Relaxed structures: Pm-3m HoRh(110) on Pm-3m NdZn(100)

5 cells of HoRh(110) on 6 of NdZn(100), with [1-1-2] along [012]; the film is strained by +2.7% and −3.2% in the plane and +0.4% along its normal. The learned potential PET-MAD placed the film on the substrate, for up to three pairs of terminations. DFT then relaxed up to 6 Å on each side of the interface, with the rest of the substrate held and the rest of the film rigid, and the same atoms of each slab alone.

The interface (25 Ho, 24 Nd, 25 Rh and 24 Zn atoms), relaxed in r2SCAN+rVV10:
98
Lattice="3.6519 7.3038 0 -7.3038 7.3038 0 0 0 38.4" pbc="T T F"
Nd 0.004 3.644 6.845
Nd -3.648 7.296 6.845
Nd 0.004 7.296 6.845
Nd -3.648 10.948 6.845
Nd 0.003 10.948 6.845
Nd -3.648 14.6 6.845
Zn -1.821 1.821 8.585
Zn -5.473 5.473 8.585
Zn -1.821 5.473 8.585
Zn 1.831 5.473 8.585
Zn -5.473 9.125 8.585
Zn -1.821 9.125 8.585
Nd -0.001 3.65 10.569
Nd -3.653 7.302 10.569
Nd -0.001 7.302 10.569
Nd 3.651 7.302 10.569
Nd -3.653 10.954 10.569
Nd -0.001 10.954 10.569
Zn -1.826 1.826 12.443
Zn -5.478 5.478 12.443
Zn -1.826 5.478 12.443
Zn 1.826 5.478 12.443
Zn -5.478 9.13 12.443
Zn -1.826 9.13 12.443
Nd 0 0 14.269
Nd -3.652 3.652 14.269
Nd 0 3.652 14.269
Nd -3.652 7.304 14.269
Nd 0 7.304 14.269
Nd -3.652 10.956 14.269
Zn 1.836 9.11 15.911
Zn -5.353 9.044 16.011
Zn -1.965 8.844 16.241
Zn -5.639 5.669 16.279
Zn 2.142 5.66 16.309
Zn -2.07 6.02 16.467
Nd -0.174 3.937 17.443
Nd 0.305 7.596 17.948
Nd 0.112 0.538 18.019
Nd -3.738 10.669 17.997
Nd -0.265 11.013 18.026
Nd -3.988 7.162 18.752
Zn -1.626 5.604 19.277
Zn 1.971 5.572 19.312
Zn -1.675 2.552 19.793
Zn -1.6 8.665 19.798
Zn -2.74 12.751 19.805
Zn 1.141 3.237 19.898
Ho 0.073 6.022 21.64
Ho 2.986 7.524 21.64
Rh 0.353 8.975 21.599
Ho -2.895 4.566 21.726
Rh -2.483 7.391 21.748
Rh -4.678 11.872 21.66
Ho -4.943 8.871 21.799
Ho -2.174 10.544 21.764
Rh -0.333 3.107 21.896
Rh -5.329 6.102 21.892
Rh 1.522 6.774 24.034
Ho -1.778 2.368 24.12
Ho 1.167 3.844 24.123
Rh -1.387 5.296 24.074
Rh -6.501 8.232 24.087
Ho -1.028 8.232 24.063
Rh -3.575 9.708 24.109
Rh -0.683 11.164 24.109
Ho -3.246 12.661 24.13
Ho -3.918 6.757 24.183
Rh -0.299 3.122 26.483
Ho -2.856 4.582 26.483
Rh -5.412 6.043 26.483
Ho 0.066 6.043 26.483
Rh -2.49 7.504 26.483
Ho 2.987 7.504 26.483
Ho -5.047 8.965 26.483
Rh 0.431 8.965 26.483
Ho -2.125 10.425 26.483
Rh -4.682 11.886 26.483
Ho -1.757 2.39 28.903
Ho 1.165 3.851 28.903
Ho -3.948 6.773 28.903
Ho -1.026 8.234 28.903
Ho -3.217 12.616 28.903
Rh -1.393 5.311 28.985
Rh 1.528 6.772 28.985
Rh -6.506 8.233 28.985
Rh -3.584 9.694 28.985
Rh -0.663 11.154 28.985
Rh -0.293 3.119 31.149
Rh -5.405 6.041 31.149
Rh -2.484 7.502 31.149
Rh 0.438 8.963 31.149
Rh -4.675 11.884 31.149
Ho -2.853 4.582 31.37
Ho 0.069 6.043 31.37
Ho 2.99 7.503 31.37
Ho -5.044 8.964 31.37
Ho -2.122 10.425 31.37

The strained slab of Pm-3m HoRh(110) alone (25 Ho and 25 Rh atoms), relaxed in r2SCAN+rVV10:
50
Lattice="3.6519 7.3038 0 -7.3038 7.3038 0 0 0 23.04" pbc="T T F"
Ho -2.886 4.626 6.725
Ho 0.035 6.087 6.725
Ho 2.957 7.548 6.725
Ho -5.077 9.008 6.725
Ho -2.156 10.469 6.725
Rh -0.329 3.165 6.932
Rh -5.442 6.086 6.932
Rh -2.52 7.547 6.932
Rh 0.401 9.008 6.933
Rh -4.711 11.929 6.932
Ho -1.791 2.434 9.139
Ho 1.13 3.895 9.139
Rh -1.426 5.356 9.078
Ho -3.982 6.817 9.139
Rh 1.495 6.817 9.078
Rh -6.539 8.277 9.078
Ho -1.061 8.277 9.139
Rh -3.617 9.738 9.078
Rh -0.696 11.199 9.078
Ho -3.252 12.66 9.139
Rh -0.331 3.165 11.518
Ho -2.887 4.625 11.518
Rh -5.444 6.086 11.518
Ho 0.034 6.086 11.518
Rh -2.522 7.547 11.518
Ho 2.956 7.547 11.518
Ho -5.078 9.008 11.518
Rh 0.399 9.008 11.518
Ho -2.157 10.469 11.518
Rh -4.713 11.929 11.518
Ho -1.788 2.434 13.938
Ho 1.133 3.894 13.938
Ho -3.98 6.816 13.938
Ho -1.058 8.277 13.938
Ho -3.249 12.659 13.938
Rh -1.425 5.354 14.019
Rh 1.497 6.815 14.019
Rh -6.537 8.276 14.019
Rh -3.616 9.737 14.019
Rh -0.694 11.197 14.019
Rh -0.324 3.163 16.183
Rh -5.437 6.084 16.183
Rh -2.516 7.545 16.183
Rh 0.406 9.006 16.183
Rh -4.707 11.927 16.183
Ho -2.884 4.625 16.405
Ho 0.037 6.086 16.405
Ho 2.959 7.546 16.405
Ho -5.075 9.007 16.405
Ho -2.154 10.468 16.405

The interface (25 Ho, 24 Nd, 25 Rh and 24 Zn atoms), relaxed in r2SCAN+rVV10:
98
Lattice="3.6519 7.3038 0 -7.3038 7.3038 0 0 0 40.32" pbc="T T F"
Zn -1.818 1.819 7.384
Zn -5.47 5.471 7.384
Zn -1.818 5.471 7.384
Zn 1.834 5.471 7.384
Zn -5.47 9.123 7.384
Zn -1.818 9.123 7.384
Nd 0.004 3.645 9.127
Nd -3.648 7.297 9.127
Nd 0.004 7.297 9.127
Nd -3.648 10.949 9.127
Nd 0.004 10.949 9.127
Nd -3.648 14.601 9.127
Zn -1.821 1.824 11.031
Zn -5.473 5.476 11.031
Zn -1.821 5.476 11.031
Zn 1.831 5.476 11.031
Zn -5.473 9.128 11.031
Zn -1.821 9.128 11.031
Nd 0 0 12.95
Nd -3.652 3.652 12.95
Nd 0 3.652 12.95
Nd -3.652 7.304 12.95
Nd 0 7.304 12.95
Nd -3.652 10.956 12.95
Zn -1.826 1.826 14.776
Zn -5.478 5.478 14.776
Zn -1.826 5.478 14.776
Zn 1.826 5.478 14.776
Zn -5.478 9.13 14.776
Zn -1.826 9.13 14.776
Nd -7.255 7.307 16.498
Nd -0.044 10.949 16.494
Nd 0.063 3.639 16.631
Nd -3.616 7.289 16.585
Nd -0.068 7.32 16.633
Nd -3.686 10.971 16.58
Zn -1.824 1.83 18.215
Zn -1.818 12.771 18.23
Zn -1.802 5.406 18.397
Zn 1.796 5.541 18.385
Zn -2.242 9.109 18.625
Zn -5.07 9.166 18.615
Nd 0.024 0.217 19.848
Nd -0.012 10.72 19.878
Nd 0.146 3.521 20.301
Nd -0.135 7.432 20.266
Nd -3.725 6.862 20.418
Nd -3.588 11.426 20.421
Rh -1.9 12.783 22.745
Rh -0.513 2.542 22.923
Rh 0.349 8.388 22.935
Ho -5.279 8.51 22.888
Ho -2.169 9.726 22.882
Ho -2.983 4.085 22.997
Ho 2.816 6.859 22.968
Rh -2.613 6.98 22.992
Rh -4.861 11.271 22.958
Ho -0.09 5.474 23.055
Ho 1.017 3.272 25.328
Rh -1.555 4.742 25.318
Ho -4.139 6.237 25.277
Rh 1.392 6.201 25.312
Rh -6.663 7.655 25.27
Ho -1.182 7.672 25.34
Rh -3.734 9.125 25.271
Ho 1.747 9.12 25.298
Rh -0.808 10.591 25.275
Ho -3.336 12.01 25.26
Rh -0.448 2.55 27.682
Ho -3.004 4.011 27.682
Ho -0.083 5.471 27.682
Rh -2.639 6.932 27.682
Ho 2.839 6.932 27.682
Ho -5.195 8.393 27.682
Rh 0.282 8.393 27.682
Ho -2.274 9.854 27.682
Rh -4.83 11.314 27.682
Rh -1.909 12.775 27.682
Ho 1.016 3.279 30.102
Ho -4.097 6.201 30.102
Ho -1.175 7.662 30.102
Ho 1.747 9.123 30.102
Ho -3.366 12.044 30.102
Rh -1.542 4.739 30.183
Rh 1.38 6.2 30.183
Rh -6.654 7.661 30.183
Rh -3.733 9.122 30.183
Rh -0.811 10.582 30.183
Rh -0.441 2.548 32.347
Rh -2.632 6.93 32.347
Rh 0.289 8.391 32.347
Rh -4.824 11.312 32.347
Rh -1.902 12.773 32.347
Ho -3.001 4.01 32.569
Ho -0.08 5.471 32.569
Ho 2.842 6.932 32.569
Ho -5.192 8.392 32.569
Ho -2.271 9.853 32.569
